Relaxed point defects in HfNb3S6 (P6322)

Each is one defect in a periodic cell, named by the atoms that it adds and removes. Nearby atoms may have rearranged, and its site needn't be the most stable one. Unless it was free, the lattice is the bulk crystal's, which may come from another functional.

One interstitial He atom (HeHf6Nb18S36, net moment 5.7 μB), relaxed in r2SCAN with the lattice free:
61
Lattice="-8.701 -5.0309 0.0005 -8.701 5.0309 0.0005 0.0008 0 -12.9403" pbc="T T T"
S -9.696 -3.362 -11.404
S -12.599 -1.672 -11.404
S -6.795 -1.673 -11.402
S -15.504 0.001 -11.404
S -9.702 0.005 -11.401
S -3.903 0.001 -11.402
S -12.593 1.669 -11.403
S -6.792 1.671 -11.405
S -9.697 3.361 -11.403
Hf -8.73 -1.676 -9.764
Hf -2.929 -1.676 -9.764
Hf -5.83 3.355 -9.765
S -7.764 -3.362 -8.125
S -10.666 -1.673 -8.126
S -4.862 -1.672 -8.124
S -13.557 0.001 -8.127
S -7.759 0.005 -8.127
S -1.957 0.001 -8.124
S -10.669 1.671 -8.123
S -4.868 1.669 -8.125
S -7.764 3.361 -8.125
Nb -5.821 -3.358 -6.564
Nb -8.731 1.682 -6.564
Nb -2.933 1.67 -6.564
Nb -8.728 -1.674 -6.52
Nb -2.928 -1.674 -6.512
Nb -11.634 0.002 -6.541
Nb -5.828 0.001 -6.542
Nb -0.031 -0.003 -6.541
Nb -5.828 3.356 -6.515
S -7.746 -3.371 -4.97
S -10.687 -1.678 -4.972
S -7.755 0.02 -4.971
S -4.863 1.67 -4.951
S -7.768 3.362 -4.951
S -4.869 -1.672 -4.949
S -13.557 -0.001 -4.949
S -1.958 0.002 -4.947
S -10.661 1.672 -4.949
Hf -5.82 -3.361 -3.294
He -8.731 -1.676 -3.294
Hf -8.731 1.685 -3.294
Hf -2.94 1.67 -3.294
S -9.716 -3.371 -1.617
S -12.592 -1.672 -1.638
S -6.775 -1.678 -1.616
S -15.503 0.002 -1.64
S -9.707 0.02 -1.617
S -3.904 -0.001 -1.638
S -12.598 1.67 -1.637
S -6.801 1.672 -1.639
S -9.693 3.362 -1.637
Nb -8.733 -1.674 -0.068
Nb -2.932 -1.675 -0.073
Nb -5.833 3.357 -0.076
Nb -5.827 -3.361 -0.024
Nb -11.633 0.001 -0.046
Nb -5.827 0.002 -0.047
Nb -0.029 -0.003 -0.048
Nb -8.731 1.682 -0.024
Nb -2.94 1.673 -0.024
